Relaxed structures: La2Rh3Zn

In La2Rh3Zn, one Zn atom in 4 was replaced by Al, Cu or In. All runs used one cell of 24 atoms, in which the atoms and the lattice relaxed.

La2Rh3Zn (R-3m), relaxed in r2SCAN+SOC:
{"group": "R-3m", "cell": {"a": 5.73, "c": 11.974}, "sites": [["La", "6c", 0, 0, 0.3652], ["Rh", "9d", 0, 0.5, 0.5], ["Zn", "3a", 0, 0, 0]]}

Al substituting for Zn in La2Rh3Zn (R-3m), 1 in 4, relaxed in r2SCAN:
{"group": "R-3m", "cell": {"a": 11.508, "c": 11.917}, "sites": [["Al", "3a", 0, 0, 0], ["La", "6c", 0, 0, 0.3635], ["La", "18h", 0.0028, 0.5014, 0.3653], ["Rh", "18g", 0, 0.2498, 0.5], ["Rh", "18h", 0.0838, 0.1677, 0.1632], ["Zn", "9e", 0, 0.5, 0]]}

Al substituting for Zn in La2Rh3Zn (R-3m), 1 in 4, relaxed in PBEsol:
{"group": "R-3m", "cell": {"a": 11.316, "c": 11.922}, "sites": [["Al", "3a", 0, 0, 0], ["La", "6c", 0, 0, 0.3662], ["La", "18h", 0.0032, 0.5016, 0.3679], ["Rh", "18g", 0, 0.2498, 0.5], ["Rh", "18h", 0.0839, 0.1679, 0.1634], ["Zn", "9e", 0, 0.5, 0]]}

Al substituting for Zn in La2Rh3Zn (R-3m), 1 in 4, relaxed in r2SCAN+SOC:
{"group": "R-3m", "cell": {"a": 11.508, "c": 11.915}, "sites": [["Al", "3a", 0, 0, 0], ["La", "6c", 0, 0, 0.3636], ["La", "18h", 0.0028, 0.5014, 0.3653], ["Rh", "18g", 0, 0.2499, 0.5], ["Rh", "18h", 0.0838, 0.1676, 0.1633], ["Zn", "9e", 0, 0.5, 0]]}

Al substituting for Zn in La2Rh3Zn (R-3m), 1 in 4, relaxed in HSE06:
{"group": "R-3m", "cell": {"a": 11.562, "c": 11.811}, "sites": [["Al", "3a", 0, 0, 0], ["La", "6c", 0, 0, 0.3617], ["La", "18h", 0.0022, 0.5011, 0.3633], ["Rh", "18g", 0, 0.2497, 0.5], ["Rh", "18h", 0.0834, 0.1668, 0.1624], ["Zn", "9e", 0, 0.5, 0]]}

Cu substituting for Zn in La2Rh3Zn (R-3m), 1 in 4, relaxed in r2SCAN:
{"group": "R-3m", "cell": {"a": 11.382, "c": 12.047}, "sites": [["Cu", "3a", 0, 0, 0], ["La", "6c", 0, 0, 0.367], ["La", "18h", 0.0034, 0.5017, 0.634], ["Rh", "18g", 0, 0.25, 0.5], ["Rh", "18h", 0.0824, 0.1648, 0.1678], ["Zn", "9e", 0, 0.5, 0]]}

Cu substituting for Zn in La2Rh3Zn (R-3m), 1 in 4, relaxed in PBEsol:
{"group": "R-3m", "cell": {"a": 11.176, "c": 12.085}, "sites": [["Cu", "3a", 0, 0, 0], ["La", "6c", 0, 0, 0.3695], ["La", "18h", 0.0036, 0.5018, 0.6311], ["Rh", "18g", 0, 0.25, 0.5], ["Rh", "18h", 0.0824, 0.1649, 0.1676], ["Zn", "9e", 0, 0.5, 0]]}

Cu substituting for Zn in La2Rh3Zn (R-3m), 1 in 4, relaxed in r2SCAN+SOC:
{"group": "R-3m", "cell": {"a": 11.372, "c": 12.065}, "sites": [["Cu", "3a", 0, 0, 0], ["La", "6c", 0, 0, 0.3672], ["La", "18h", 0.0034, 0.5017, 0.6338], ["Rh", "18g", 0, 0.25, 0.5], ["Rh", "18h", 0.0824, 0.1648, 0.1678], ["Zn", "9e", 0, 0.5, 0]]}

Cu substituting for Zn in La2Rh3Zn (R-3m), 1 in 4, relaxed in HSE06:
{"group": "R-3m", "cell": {"a": 11.445, "c": 11.928}, "sites": [["Cu", "3a", 0, 0, 0], ["La", "6c", 0, 0, 0.3648], ["La", "18h", 0.0035, 0.5018, 0.6365], ["Rh", "18g", 0, 0.2499, 0.5], ["Rh", "18h", 0.0825, 0.165, 0.1683], ["Zn", "9e", 0, 0.5, 0]]}

In substituting for Zn in La2Rh3Zn (R-3m), 1 in 4, relaxed in r2SCAN:
{"group": "R-3m", "cell": {"a": 11.533, "c": 12.075}, "sites": [["In", "3a", 0, 0, 0], ["La", "6c", 0, 0, 0.3656], ["La", "18h", 0.006, 0.503, 0.3649], ["Rh", "18g", 0, 0.2499, 0.5], ["Rh", "18h", 0.0854, 0.1707, 0.1712], ["Zn", "9e", 0, 0.5, 0]]}

In substituting for Zn in La2Rh3Zn (R-3m), 1 in 4, relaxed in PBEsol:
{"group": "R-3m", "cell": {"a": 11.329, "c": 12.094}, "sites": [["In", "3a", 0, 0, 0], ["La", "6c", 0, 0, 0.3687], ["La", "18h", 0.0062, 0.5031, 0.3677], ["Rh", "18g", 0, 0.2499, 0.5], ["Rh", "18h", 0.0852, 0.1705, 0.1711], ["Zn", "9e", 0, 0.5, 0]]}

In substituting for Zn in La2Rh3Zn (R-3m), 1 in 4, relaxed in r2SCAN+SOC:
{"group": "R-3m", "cell": {"a": 11.531, "c": 12.076}, "sites": [["In", "3a", 0, 0, 0], ["La", "6c", 0, 0, 0.3658], ["La", "18h", 0.006, 0.503, 0.365], ["Rh", "18g", 0, 0.2499, 0.5], ["Rh", "18h", 0.0853, 0.1707, 0.1711], ["Zn", "9e", 0, 0.5, 0]]}

In substituting for Zn in La2Rh3Zn (R-3m), 1 in 4, relaxed in HSE06:
{"group": "R-3m", "cell": {"a": 11.593, "c": 11.961}, "sites": [["In", "3a", 0, 0, 0], ["La", "6c", 0, 0, 0.363], ["La", "18h", 0.0053, 0.5027, 0.3626], ["Rh", "18g", 0, 0.2496, 0.5], ["Rh", "18h", 0.0851, 0.1702, 0.1707], ["Zn", "9e", 0, 0.5, 0]]}
